Relaxed structures from a DFT study of these cases:
- a 2-atom Al cluster on bare β-Mo2N(001)
- a single Al adatom on bare β-Mo2N(001)
- a 3-atom Al cluster on bare β-Mo2N(001)
- a 4-atom Al cluster on bare β-Mo2N(001)
- a 5-atom Al cluster on bare β-Mo2N(001)
- a 6-atom Al cluster on bare β-Mo2N(001)

They can include metastable forms and reference structures, such as a clean host or a free molecule. Learned potentials proposed many of the starting structures, and made any amorphous part.

A slab (AlMo64N32), relaxed in PBEsol with the first 48 atoms held:
97
Lattice="12.0144 0 0 0 12.0144 0 0 0 24.9" pbc="T T F"
Mo 3.004 0 2
Mo 9.011 0 2
Mo 0 3.004 2
Mo 6.007 3.004 2
Mo 3.004 6.007 2
Mo 9.011 6.007 2
Mo 0 9.011 2
Mo 6.007 9.011 2
N 4.505 1.502 2.11
N 10.513 1.502 2.11
N 1.502 4.505 2.11
N 7.509 4.505 2.11
N 4.505 7.509 2.11
N 10.513 7.509 2.11
N 1.502 10.513 2.11
N 7.509 10.513 2.11
Mo 0 0 2.221
Mo 6.007 0 2.221
Mo 3.004 3.004 2.221
Mo 9.011 3.004 2.221
Mo 0 6.007 2.221
Mo 6.007 6.007 2.221
Mo 3.004 9.011 2.221
Mo 9.011 9.011 2.221
Mo 1.502 1.502 3.975
Mo 7.509 1.502 3.975
Mo 4.505 4.505 3.975
Mo 10.513 4.505 3.975
Mo 1.502 7.509 3.975
Mo 7.509 7.509 3.975
Mo 4.505 10.513 3.975
Mo 10.513 10.513 3.975
N 3.004 0 4.085
N 9.011 0 4.085
N 0 3.004 4.085
N 6.007 3.004 4.085
N 3.004 6.007 4.085
N 9.011 6.007 4.085
N 0 9.011 4.085
N 6.007 9.011 4.085
Mo 4.505 1.502 4.196
Mo 10.513 1.502 4.196
Mo 1.502 4.505 4.196
Mo 7.509 4.505 4.196
Mo 4.505 7.509 4.196
Mo 10.513 7.509 4.196
Mo 1.502 10.513 4.196
Mo 7.509 10.513 4.196
N 1.502 1.505 6.057
N 7.516 1.495 6.06
Mo 3.012 3.012 6.146
N 4.501 4.51 6.058
N 10.516 4.505 6.057
Mo 0.008 6.016 6.146
Mo 5.999 5.999 6.146
N 1.506 7.505 6.058
N 7.505 7.509 6.057
Mo 2.995 9.003 6.146
N 4.506 10.509 6.057
N 10.506 10.52 6.06
Mo 12.011 0.01 6.16
Mo 9.021 3 6.16
Mo 9.001 9.015 6.16
Mo 6.011 12.005 6.16
Mo 3.004 0 6.267
Mo 9.011 0 6.273
Mo 6.017 2.994 6.262
Mo 12.007 2.996 6.263
Mo 3.003 6.007 6.282
Mo 9.011 6.007 6.267
Mo 6.015 9.019 6.263
Mo 12.004 9.021 6.262
Mo 4.511 1.488 7.939
Mo 10.518 1.507 7.942
Mo 7.523 4.5 7.939
Mo 10.499 7.515 7.939
Mo 1.496 10.527 7.939
Mo 7.504 10.508 7.942
Mo 1.49 1.482 8.028
Mo 7.491 1.52 8.032
Mo 1.522 4.526 8.002
Mo 10.493 4.493 8.028
Mo 4.485 7.489 8.001
Mo 7.529 7.521 8.028
Mo 4.518 10.532 8.028
Mo 10.53 10.495 8.031
Mo 4.511 4.5 8.064
Mo 1.497 7.514 8.064
N 11.998 0.004 8.326
N 3.015 2.939 8.258
N 9.014 2.987 8.326
N 6.071 5.996 8.258
N 11.951 6.019 8.258
N 9.007 9.027 8.326
N 2.992 9.075 8.258
N 6.024 12.011 8.326
Al 3.004 6.007 9.608

A slab (AlMo64N32, net moment 0.8 μB), relaxed in r2SCAN+rVV10 with the first 48 atoms held:
97
Lattice="12.0144 0 0 0 12.0144 0 0 0 24.9" pbc="T T F"
Mo 3.004 0 2
Mo 9.011 0 2
Mo 0 3.004 2
Mo 6.007 3.004 2
Mo 3.004 6.007 2
Mo 9.011 6.007 2
Mo 0 9.011 2
Mo 6.007 9.011 2
N 4.505 1.502 2.11
N 10.513 1.502 2.11
N 1.502 4.505 2.11
N 7.509 4.505 2.11
N 4.505 7.509 2.11
N 10.513 7.509 2.11
N 1.502 10.513 2.11
N 7.509 10.513 2.11
Mo 0 0 2.221
Mo 6.007 0 2.221
Mo 3.004 3.004 2.221
Mo 9.011 3.004 2.221
Mo 0 6.007 2.221
Mo 6.007 6.007 2.221
Mo 3.004 9.011 2.221
Mo 9.011 9.011 2.221
Mo 1.502 1.502 3.975
Mo 7.509 1.502 3.975
Mo 4.505 4.505 3.975
Mo 10.513 4.505 3.975
Mo 1.502 7.509 3.975
Mo 7.509 7.509 3.975
Mo 4.505 10.513 3.975
Mo 10.513 10.513 3.975
N 3.004 0 4.085
N 9.011 0 4.085
N 0 3.004 4.085
N 6.007 3.004 4.085
N 3.004 6.007 4.085
N 9.011 6.007 4.085
N 0 9.011 4.085
N 6.007 9.011 4.085
Mo 4.505 1.502 4.196
Mo 10.513 1.502 4.196
Mo 1.502 4.505 4.196
Mo 7.509 4.505 4.196
Mo 4.505 7.509 4.196
Mo 10.513 7.509 4.196
Mo 1.502 10.513 4.196
Mo 7.509 10.513 4.196
N 1.5 1.505 6.07
N 7.514 1.491 6.076
N 4.499 4.506 6.071
N 10.516 4.504 6.069
N 1.503 7.503 6.071
N 7.501 7.505 6.07
N 4.502 10.504 6.07
N 10.502 10.518 6.076
Mo 12.009 0.014 6.181
Mo 3.013 3.013 6.158
Mo 9.024 2.998 6.181
Mo 0.009 6.017 6.158
Mo 5.996 5.996 6.16
Mo 2.993 9 6.159
Mo 8.996 9.015 6.181
Mo 6.011 12 6.181
Mo 6.018 2.988 6.292
Mo 12.001 2.99 6.295
Mo 3.001 6.005 6.318
Mo 9.009 6.005 6.294
Mo 6.017 9.02 6.295
Mo 11.999 9.021 6.292
Mo 3.002 12.012 6.295
Mo 9.009 12.013 6.308
Mo 4.51 1.489 7.958
Mo 10.516 1.505 7.964
Mo 1.522 4.526 8.031
Mo 7.519 4.497 7.958
Mo 4.484 7.488 8.03
Mo 10.499 7.514 7.958
Mo 1.493 10.523 7.958
Mo 7.503 10.507 7.963
Mo 1.483 1.468 8.056
Mo 7.483 1.526 8.062
Mo 4.505 4.506 8.094
Mo 10.479 4.486 8.056
Mo 1.503 7.508 8.094
Mo 7.541 7.527 8.056
Mo 4.523 10.545 8.056
Mo 10.537 10.487 8.062
N 3.013 2.929 8.282
N 6.08 5.997 8.283
N 11.94 6.016 8.282
N 2.993 9.084 8.283
N 6.029 -0.001 8.377
N 11.991 -0.001 8.377
N 9.01 2.98 8.377
N 9.01 9.033 8.377
Al 3.004 6.008 9.656

A slab (AlMo64N32), relaxed in RPBE with the first 48 atoms held:
97
Lattice="12.0144 0 0 0 12.0144 0 0 0 24.9" pbc="T T F"
Mo 3.004 0 2
Mo 9.011 0 2
Mo 0 3.004 2
Mo 6.007 3.004 2
Mo 3.004 6.007 2
Mo 9.011 6.007 2
Mo 0 9.011 2
Mo 6.007 9.011 2
N 4.505 1.502 2.11
N 10.513 1.502 2.11
N 1.502 4.505 2.11
N 7.509 4.505 2.11
N 4.505 7.509 2.11
N 10.513 7.509 2.11
N 1.502 10.513 2.11
N 7.509 10.513 2.11
Mo 0 0 2.221
Mo 6.007 0 2.221
Mo 3.004 3.004 2.221
Mo 9.011 3.004 2.221
Mo 0 6.007 2.221
Mo 6.007 6.007 2.221
Mo 3.004 9.011 2.221
Mo 9.011 9.011 2.221
Mo 1.502 1.502 3.975
Mo 7.509 1.502 3.975
Mo 4.505 4.505 3.975
Mo 10.513 4.505 3.975
Mo 1.502 7.509 3.975
Mo 7.509 7.509 3.975
Mo 4.505 10.513 3.975
Mo 10.513 10.513 3.975
N 3.004 0 4.085
N 9.011 0 4.085
N 0 3.004 4.085
N 6.007 3.004 4.085
N 3.004 6.007 4.085
N 9.011 6.007 4.085
N 0 9.011 4.085
N 6.007 9.011 4.085
Mo 4.505 1.502 4.196
Mo 10.513 1.502 4.196
Mo 1.502 4.505 4.196
Mo 7.509 4.505 4.196
Mo 4.505 7.509 4.196
Mo 10.513 7.509 4.196
Mo 1.502 10.513 4.196
Mo 7.509 10.513 4.196
N 1.503 1.506 6.123
N 7.515 1.496 6.127
N 4.501 4.51 6.126
N 10.517 4.507 6.123
N 1.507 7.504 6.126
N 7.505 7.508 6.123
N 4.504 10.508 6.123
N 10.507 10.518 6.127
Mo 12.011 0.01 6.25
Mo 3.012 3.017 6.243
Mo 9.021 3 6.25
Mo 0.013 6.016 6.242
Mo 5.994 5.999 6.243
Mo 2.995 8.998 6.242
Mo 9.001 9.014 6.25
Mo 6.011 12.004 6.25
Mo 6.018 2.993 6.347
Mo 12.008 2.997 6.348
Mo 6.014 9.018 6.347
Mo 12.004 9.021 6.347
Mo 3.004 0 6.352
Mo 9.011 0 6.359
Mo 3.004 6.007 6.378
Mo 9.011 6.007 6.352
Mo 1.487 1.482 8.133
Mo 4.514 1.488 8.058
Mo 7.492 1.519 8.138
Mo 10.518 1.507 8.061
Mo 1.525 4.528 8.135
Mo 7.523 4.497 8.058
Mo 10.493 4.49 8.133
Mo 4.483 7.486 8.136
Mo 7.529 7.524 8.133
Mo 10.499 7.518 8.057
Mo 1.493 10.526 8.058
Mo 4.52 10.533 8.133
Mo 7.504 10.507 8.061
Mo 10.53 10.495 8.138
Mo 4.505 4.506 8.178
Mo 1.503 7.508 8.178
N 3.013 2.933 8.407
N 6.078 5.998 8.407
N 11.944 6.017 8.407
N 2.994 9.081 8.407
N 11.995 0.004 8.484
N 9.015 2.984 8.484
N 9.007 9.03 8.484
N 6.027 12.011 8.484
Al 3.004 6.007 9.814

A slab (Al2Mo64N32), relaxed in PBEsol with the first 48 atoms held:
98
Lattice="12.0144 0 0 0 12.0144 0 0 0 24.9" pbc="T T F"
Mo 3.004 0 2
Mo 9.011 0 2
Mo 0 3.004 2
Mo 6.007 3.004 2
Mo 3.004 6.007 2
Mo 9.011 6.007 2
Mo 0 9.011 2
Mo 6.007 9.011 2
N 4.505 1.502 2.11
N 10.513 1.502 2.11
N 1.502 4.505 2.11
N 7.509 4.505 2.11
N 4.505 7.509 2.11
N 10.513 7.509 2.11
N 1.502 10.513 2.11
N 7.509 10.513 2.11
Mo 0 0 2.221
Mo 6.007 0 2.221
Mo 3.004 3.004 2.221
Mo 9.011 3.004 2.221
Mo 0 6.007 2.221
Mo 6.007 6.007 2.221
Mo 3.004 9.011 2.221
Mo 9.011 9.011 2.221
Mo 1.502 1.502 3.975
Mo 7.509 1.502 3.975
Mo 4.505 4.505 3.975
Mo 10.513 4.505 3.975
Mo 1.502 7.509 3.975
Mo 7.509 7.509 3.975
Mo 4.505 10.513 3.975
Mo 10.513 10.513 3.975
N 3.004 0 4.085
N 9.011 0 4.085
N 0 3.004 4.085
N 6.007 3.004 4.085
N 3.004 6.007 4.085
N 9.011 6.007 4.085
N 0 9.011 4.085
N 6.007 9.011 4.085
Mo 4.505 1.502 4.196
Mo 10.513 1.502 4.196
Mo 1.502 4.505 4.196
Mo 7.509 4.505 4.196
Mo 4.505 7.509 4.196
Mo 10.513 7.509 4.196
Mo 1.502 10.513 4.196
Mo 7.509 10.513 4.196
Mo 3.004 9.011 5.972
N 1.503 1.504 6.057
N 7.512 1.494 6.066
N 4.504 4.506 6.058
N 10.519 4.507 6.065
Mo 6.016 5.979 6.131
N 1.507 7.507 6.056
N 7.506 7.513 6.051
N 4.508 10.516 6.061
N 10.508 10.52 6.06
Mo 12.013 0.008 6.16
Mo 3.014 3.017 6.156
Mo 9.022 2.994 6.156
Mo 0.017 6.008 6.171
Mo 9.003 9.016 6.162
Mo 5.996 11.996 6.187
Mo 3.016 0.007 6.274
Mo 9.015 0.003 6.277
Mo 6.006 2.992 6.267
Mo 12.006 2.99 6.27
Mo 2.965 5.983 6.273
Mo 9.006 6.011 6.266
Mo 6.033 9.044 6.256
Mo 12 9.012 6.257
Mo 10.516 1.512 7.947
Mo 7.529 4.501 7.941
Mo 10.481 7.52 7.937
Mo 7.521 10.512 7.945
Mo 1.486 1.473 8.027
Mo 4.512 1.506 7.95
Mo 7.495 1.524 8.036
Mo 1.542 4.534 8.021
Mo 10.472 4.493 8.033
Mo 4.527 7.505 7.954
Mo 7.518 7.529 8.02
N 3 9.02 7.961
Mo 1.503 10.512 7.973
Mo 10.538 10.501 8.027
Mo 4.48 4.539 8.069
Mo 1.375 7.452 8.072
Mo 4.572 10.574 8.069
N 6.087 5.981 8.248
N 11.994 0.01 8.324
N 3.013 2.952 8.268
N 9.008 2.981 8.334
N 11.907 5.978 8.308
N 9.009 9.028 8.328
N 6.047 0.022 8.365
Al 3.018 6.119 9.629
Al 3.01 8.972 9.893

A slab (Al2Mo64N32, net moment 0.2 μB), relaxed in r2SCAN+rVV10 with the first 48 atoms held:
98
Lattice="12.0144 0 0 0 12.0144 0 0 0 24.9" pbc="T T F"
Mo 3.004 0 2
Mo 9.011 0 2
Mo 0 3.004 2
Mo 6.007 3.004 2
Mo 3.004 6.007 2
Mo 9.011 6.007 2
Mo 0 9.011 2
Mo 6.007 9.011 2
N 4.505 1.502 2.11
N 10.513 1.502 2.11
N 1.502 4.505 2.11
N 7.509 4.505 2.11
N 4.505 7.509 2.11
N 10.513 7.509 2.11
N 1.502 10.513 2.11
N 7.509 10.513 2.11
Mo 0 0 2.221
Mo 6.007 0 2.221
Mo 3.004 3.004 2.221
Mo 9.011 3.004 2.221
Mo 0 6.007 2.221
Mo 6.007 6.007 2.221
Mo 3.004 9.011 2.221
Mo 9.011 9.011 2.221
Mo 1.502 1.502 3.975
Mo 7.509 1.502 3.975
Mo 4.505 4.505 3.975
Mo 10.513 4.505 3.975
Mo 1.502 7.509 3.975
Mo 7.509 7.509 3.975
Mo 4.505 10.513 3.975
Mo 10.513 10.513 3.975
N 3.004 0 4.085
N 9.011 0 4.085
N 0 3.004 4.085
N 6.007 3.004 4.085
N 3.004 6.007 4.085
N 9.011 6.007 4.085
N 0 9.011 4.085
N 6.007 9.011 4.085
Mo 4.505 1.502 4.196
Mo 10.513 1.502 4.196
Mo 1.502 4.505 4.196
Mo 7.509 4.505 4.196
Mo 4.505 7.509 4.196
Mo 10.513 7.509 4.196
Mo 1.502 10.513 4.196
Mo 7.509 10.513 4.196
Mo 3.005 9.009 5.947
N 1.502 1.504 6.071
N 7.509 1.49 6.083
N 4.504 4.503 6.069
N 10.523 4.509 6.082
Mo 6.018 5.972 6.132
N 1.511 7.513 6.076
N 7.503 7.508 6.063
N 4.502 10.509 6.081
N 10.504 10.518 6.075
Mo 12.011 0.011 6.179
Mo 3.016 3.019 6.172
Mo 9.025 2.992 6.177
Mo 0.02 6.012 6.194
Mo 8.998 9.014 6.183
Mo 5.995 11.992 6.21
Mo 3.017 0.006 6.306
Mo 9.016 0.003 6.311
Mo 6.005 2.988 6.298
Mo 12.001 2.985 6.305
Mo 2.953 5.972 6.307
Mo 9.004 6.008 6.295
Mo 11.996 9.01 6.288
Mo 6.04 9.052 6.285
N 3.002 9.014 7.948
Mo 4.509 1.507 7.972
Mo 10.516 1.513 7.969
Mo 7.529 4.501 7.96
Mo 4.527 7.501 7.974
Mo 7.518 7.539 8.047
Mo 10.48 7.52 7.958
Mo 1.51 10.508 7.993
Mo 7.52 10.511 7.966
Mo 1.479 1.462 8.056
Mo 7.489 1.531 8.068
Mo 1.55 4.538 8.057
Mo 4.465 4.545 8.101
Mo 10.46 4.488 8.064
Mo 1.36 7.439 8.107
Mo 10.548 10.496 8.056
Mo 4.583 10.584 8.106
N 3.008 2.945 8.3
N 6.094 5.976 8.262
N 6.056 0.031 8.418
N 11.989 0.007 8.372
N 9.005 2.973 8.385
N 11.889 5.963 8.354
N 9.013 9.032 8.376
Al 3.025 6.135 9.681
Al 3.021 8.967 9.879

A slab (Al2Mo64N32), relaxed in RPBE with the first 48 atoms held:
98
Lattice="12.0144 0 0 0 12.0144 0 0 0 24.9" pbc="T T F"
Mo 3.004 0 2
Mo 9.011 0 2
Mo 0 3.004 2
Mo 6.007 3.004 2
Mo 3.004 6.007 2
Mo 9.011 6.007 2
Mo 0 9.011 2
Mo 6.007 9.011 2
N 4.505 1.502 2.11
N 10.513 1.502 2.11
N 1.502 4.505 2.11
N 7.509 4.505 2.11
N 4.505 7.509 2.11
N 10.513 7.509 2.11
N 1.502 10.513 2.11
N 7.509 10.513 2.11
Mo 0 0 2.221
Mo 6.007 0 2.221
Mo 3.004 3.004 2.221
Mo 9.011 3.004 2.221
Mo 0 6.007 2.221
Mo 6.007 6.007 2.221
Mo 3.004 9.011 2.221
Mo 9.011 9.011 2.221
Mo 1.502 1.502 3.975
Mo 7.509 1.502 3.975
Mo 4.505 4.505 3.975
Mo 10.513 4.505 3.975
Mo 1.502 7.509 3.975
Mo 7.509 7.509 3.975
Mo 4.505 10.513 3.975
Mo 10.513 10.513 3.975
N 3.004 0 4.085
N 9.011 0 4.085
N 0 3.004 4.085
N 6.007 3.004 4.085
N 3.004 6.007 4.085
N 9.011 6.007 4.085
N 0 9.011 4.085
N 6.007 9.011 4.085
Mo 4.505 1.502 4.196
Mo 10.513 1.502 4.196
Mo 1.502 4.505 4.196
Mo 7.509 4.505 4.196
Mo 4.505 7.509 4.196
Mo 10.513 7.509 4.196
Mo 1.502 10.513 4.196
Mo 7.509 10.513 4.196
N 1.505 1.505 6.125
N 7.509 1.493 6.138
N 4.504 4.504 6.125
N 10.519 4.508 6.136
N 1.503 7.504 6.112
N 7.506 7.509 6.117
Mo 3.003 9.009 6.07
N 4.507 10.515 6.124
N 10.508 10.519 6.127
Mo 9.021 2.994 6.249
Mo 6.01 5.978 6.228
Mo 9.004 9.013 6.25
Mo 0.001 0.006 6.25
Mo 3.016 3.02 6.254
Mo 0.019 6.009 6.265
Mo 6.03 9.037 6.338
Mo 12.002 9.014 6.342
Mo 5.995 11.995 6.276
Mo 3.011 0.004 6.362
Mo 9.013 0.002 6.362
Mo 6.008 2.99 6.357
Mo 12.005 2.99 6.355
Mo 2.973 5.985 6.358
Mo 9.008 6.008 6.351
Mo 1.482 1.476 8.132
Mo 4.515 1.507 8.07
Mo 7.5 1.525 8.146
Mo 10.518 1.51 8.067
Mo 7.527 4.499 8.062
Mo 10.474 4.486 8.142
Mo 4.524 7.495 8.083
Mo 7.52 7.534 8.124
Mo 10.486 7.519 8.055
N 3.001 9.017 8.096
Mo 1.5 10.518 8.099
Mo 7.52 10.511 8.061
Mo 10.536 10.501 8.133
Mo 1.54 4.54 8.152
Mo 4.472 4.546 8.185
Mo 1.396 7.449 8.176
Mo 4.576 10.573 8.175
N 3.01 2.948 8.417
N 6.093 5.983 8.402
N 6.051 0.024 8.519
N 11.991 0.011 8.484
N 9.011 2.978 8.496
N 11.906 5.979 8.456
N 9.011 9.03 8.484
Al 3.022 6.122 9.843
Al 3.007 8.985 10.066

A slab (Al3Mo64N32), relaxed in PBEsol with the first 48 atoms held:
99
Lattice="12.0144 0 0 0 12.0144 0 0 0 24.9" pbc="T T F"
Mo 3.004 0 2
Mo 9.011 0 2
Mo 0 3.004 2
Mo 6.007 3.004 2
Mo 3.004 6.007 2
Mo 9.011 6.007 2
Mo 0 9.011 2
Mo 6.007 9.011 2
N 4.505 1.502 2.11
N 10.513 1.502 2.11
N 1.502 4.505 2.11
N 7.509 4.505 2.11
N 4.505 7.509 2.11
N 10.513 7.509 2.11
N 1.502 10.513 2.11
N 7.509 10.513 2.11
Mo 0 0 2.221
Mo 6.007 0 2.221
Mo 3.004 3.004 2.221
Mo 9.011 3.004 2.221
Mo 0 6.007 2.221
Mo 6.007 6.007 2.221
Mo 3.004 9.011 2.221
Mo 9.011 9.011 2.221
Mo 1.502 1.502 3.975
Mo 7.509 1.502 3.975
Mo 4.505 4.505 3.975
Mo 10.513 4.505 3.975
Mo 1.502 7.509 3.975
Mo 7.509 7.509 3.975
Mo 4.505 10.513 3.975
Mo 10.513 10.513 3.975
N 3.004 0 4.085
N 9.011 0 4.085
N 0 3.004 4.085
N 6.007 3.004 4.085
N 3.004 6.007 4.085
N 9.011 6.007 4.085
N 0 9.011 4.085
N 6.007 9.011 4.085
Mo 4.505 1.502 4.196
Mo 10.513 1.502 4.196
Mo 1.502 4.505 4.196
Mo 7.509 4.505 4.196
Mo 4.505 7.509 4.196
Mo 10.513 7.509 4.196
Mo 1.502 10.513 4.196
Mo 7.509 10.513 4.196
Mo 3.005 9.009 5.941
N 1.496 1.508 6.056
N 7.513 1.488 6.061
N 4.501 4.508 6.051
N 10.526 4.501 6.061
Mo 6.037 5.978 6.098
N 1.506 7.51 6.061
N 7.507 7.514 6.051
N 4.505 10.508 6.061
N 10.506 10.518 6.056
Mo 12.007 0.007 6.158
Mo 3.007 3.026 6.16
Mo 9.032 2.982 6.15
Mo 0.026 6.009 6.178
Mo 8.989 9.007 6.16
Mo 6.006 11.988 6.178
Mo 3.01 0.017 6.257
Mo 9.026 0.009 6.272
Mo 6.003 2.992 6.256
Mo 12.005 2.988 6.272
Mo 2.943 5.959 6.259
Mo 9.023 6.011 6.256
Mo 11.998 9.004 6.257
Mo 6.055 9.072 6.259
Mo 4.505 1.525 7.945
Mo 10.512 1.503 7.947
Mo 7.532 4.483 7.929
Mo 4.527 7.487 7.942
Mo 10.489 7.509 7.945
N 2.984 9.03 7.937
Mo 1.5 1.457 8.021
Mo 7.506 1.554 8.028
Mo 1.539 4.529 8.025
Mo 10.46 4.509 8.028
Mo 1.503 10.511 7.959
Mo 7.486 10.476 8.025
Mo 10.557 10.514 8.02
Mo 4.463 4.505 8.06
Mo 1.384 7.431 8.083
Mo 7.51 7.552 8.06
Mo 4.583 10.63 8.083
N 6.098 5.916 8.171
N 11.996 0.018 8.331
N 6.051 0.098 8.321
N 2.995 2.951 8.283
N 9.033 2.982 8.34
N 11.917 5.963 8.321
N 9.063 9.02 8.283
Al 3.051 6.114 9.621
Al 5.901 8.964 9.621
Al 3.025 8.989 9.871

A slab (Al3Mo64N32), relaxed in PBEsol with the first 48 atoms held:
99
Lattice="12.0144 0 0 0 12.0144 0 0 0 24.9" pbc="T T F"
Mo 3.004 0 2
Mo 9.011 0 2
Mo 0 3.004 2
Mo 6.007 3.004 2
Mo 3.004 6.007 2
Mo 9.011 6.007 2
Mo 0 9.011 2
Mo 6.007 9.011 2
N 4.505 1.502 2.11
N 10.513 1.502 2.11
N 1.502 4.505 2.11
N 7.509 4.505 2.11
N 4.505 7.509 2.11
N 10.513 7.509 2.11
N 1.502 10.513 2.11
N 7.509 10.513 2.11
Mo 0 0 2.221
Mo 6.007 0 2.221
Mo 3.004 3.004 2.221
Mo 9.011 3.004 2.221
Mo 0 6.007 2.221
Mo 6.007 6.007 2.221
Mo 3.004 9.011 2.221
Mo 9.011 9.011 2.221
Mo 1.502 1.502 3.975
Mo 7.509 1.502 3.975
Mo 4.505 4.505 3.975
Mo 10.513 4.505 3.975
Mo 1.502 7.509 3.975
Mo 7.509 7.509 3.975
Mo 4.505 10.513 3.975
Mo 10.513 10.513 3.975
N 3.004 0 4.085
N 9.011 0 4.085
N 0 3.004 4.085
N 6.007 3.004 4.085
N 3.004 6.007 4.085
N 9.011 6.007 4.085
N 0 9.011 4.085
N 6.007 9.011 4.085
Mo 4.505 1.502 4.196
Mo 10.513 1.502 4.196
Mo 1.502 4.505 4.196
Mo 7.509 4.505 4.196
Mo 4.505 7.509 4.196
Mo 10.513 7.509 4.196
Mo 1.502 10.513 4.196
Mo 7.509 10.513 4.196
Mo 3.004 9.011 5.96
Mo 11.978 0.008 6.144
N 1.495 1.506 6.051
N 7.504 1.498 6.062
N 4.513 4.502 6.051
N 10.518 4.51 6.062
Mo 6.044 5.999 6.144
N 1.502 7.513 6.056
N 7.509 7.512 6.056
Mo 9.011 9.011 6.134
N 4.506 10.508 6.056
N 10.513 10.51 6.056
Mo 3.024 0.036 6.24
Mo 3.004 3.004 6.156
Mo 9.011 3.004 6.152
Mo 0.01 6.026 6.174
Mo 2.983 5.971 6.24
Mo 5.997 11.996 6.174
Mo 9.017 0.01 6.261
Mo 6.013 3.014 6.268
Mo 12.009 2.993 6.268
Mo 9.005 5.997 6.26
Mo 11.99 8.972 6.273
Mo 6.032 9.05 6.273
Mo 4.494 1.536 7.936
Mo 10.502 1.517 7.946
Mo 1.513 4.471 7.936
Mo 7.52 4.491 7.946
Mo 1.535 1.492 8.017
Mo 7.536 1.522 8.027
Mo 4.473 4.516 8.017
Mo 10.486 4.485 8.027
Mo 4.498 7.495 7.965
Mo 10.543 7.552 8.023
N 3.004 9.011 7.96
Mo 1.51 10.527 7.965
Mo 7.479 10.47 8.023
Mo 1.43 7.372 8.075
Mo 7.443 7.512 8.068
Mo 10.579 10.51 8.068
Mo 4.577 10.65 8.075
N 9.011 9.011 8.207
N 6.037 0.116 8.318
N 11.999 0.084 8.273
N 3.004 3.004 8.333
N 9.011 3.004 8.343
N 6.022 5.923 8.273
N 11.985 5.891 8.318
Al 0.122 9.022 9.639
Al 5.886 8.999 9.639
Al 3.004 9.011 9.884

A slab (Al3Mo64N32), relaxed in r2SCAN+rVV10 with the first 48 atoms held:
99
Lattice="12.0144 0 0 0 12.0144 0 0 0 24.9" pbc="T T F"
Mo 3.004 0 2
Mo 9.011 0 2
Mo 0 3.004 2
Mo 6.007 3.004 2
Mo 3.004 6.007 2
Mo 9.011 6.007 2
Mo 0 9.011 2
Mo 6.007 9.011 2
N 4.505 1.502 2.11
N 10.513 1.502 2.11
N 1.502 4.505 2.11
N 7.509 4.505 2.11
N 4.505 7.509 2.11
N 10.513 7.509 2.11
N 1.502 10.513 2.11
N 7.509 10.513 2.11
Mo 0 0 2.221
Mo 6.007 0 2.221
Mo 3.004 3.004 2.221
Mo 9.011 3.004 2.221
Mo 0 6.007 2.221
Mo 6.007 6.007 2.221
Mo 3.004 9.011 2.221
Mo 9.011 9.011 2.221
Mo 1.502 1.502 3.975
Mo 7.509 1.502 3.975
Mo 4.505 4.505 3.975
Mo 10.513 4.505 3.975
Mo 1.502 7.509 3.975
Mo 7.509 7.509 3.975
Mo 4.505 10.513 3.975
Mo 10.513 10.513 3.975
N 3.004 0 4.085
N 9.011 0 4.085
N 0 3.004 4.085
N 6.007 3.004 4.085
N 3.004 6.007 4.085
N 9.011 6.007 4.085
N 0 9.011 4.085
N 6.007 9.011 4.085
Mo 4.505 1.502 4.196
Mo 10.513 1.502 4.196
Mo 1.502 4.505 4.196
Mo 7.509 4.505 4.196
Mo 4.505 7.509 4.196
Mo 10.513 7.509 4.196
Mo 1.502 10.513 4.196
Mo 7.509 10.513 4.196
Mo 3.006 9.007 5.917
N 1.496 1.51 6.071
N 7.509 1.482 6.079
N 4.503 4.507 6.064
N 10.53 4.503 6.079
Mo 6.037 5.976 6.078
N 1.512 7.515 6.082
N 7.505 7.508 6.064
N 4.497 10.5 6.084
N 10.501 10.515 6.071
Mo 12.006 0.008 6.177
Mo 3.01 3.032 6.183
Mo 9.034 2.981 6.172
Mo 0.03 6.012 6.2
Mo 8.981 9.005 6.183
Mo 6.003 11.983 6.199
Mo 3.01 0.017 6.288
Mo 9.029 0.011 6.306
Mo 6.001 2.989 6.284
Mo 12.002 2.984 6.307
Mo 2.926 5.943 6.293
Mo 9.024 6.011 6.284
Mo 11.994 9.001 6.288
Mo 6.069 9.086 6.293
Mo 7.527 4.487 7.942
N 2.988 9.024 7.931
Mo 1.5 1.445 8.05
Mo 4.504 1.525 7.968
Mo 10.51 1.504 7.969
Mo 4.531 7.482 7.962
Mo 10.489 7.509 7.969
Mo 1.509 10.506 7.976
Mo 10.57 10.514 8.049
Mo 7.504 1.569 8.059
Mo 1.541 4.533 8.059
Mo 4.44 4.496 8.093
Mo 10.446 4.509 8.059
Mo 1.375 7.418 8.118
Mo 7.519 7.575 8.092
Mo 7.481 10.473 8.058
Mo 4.596 10.641 8.119
N 6.097 5.917 8.154
N 2.985 2.941 8.327
N 9.073 9.03 8.327
N 11.996 0.018 8.378
N 6.064 0.114 8.365
N 9.032 2.982 8.392
N 11.9 5.95 8.365
Al 3.062 6.127 9.669
Al 5.887 8.951 9.668
Al 3.036 8.979 9.86
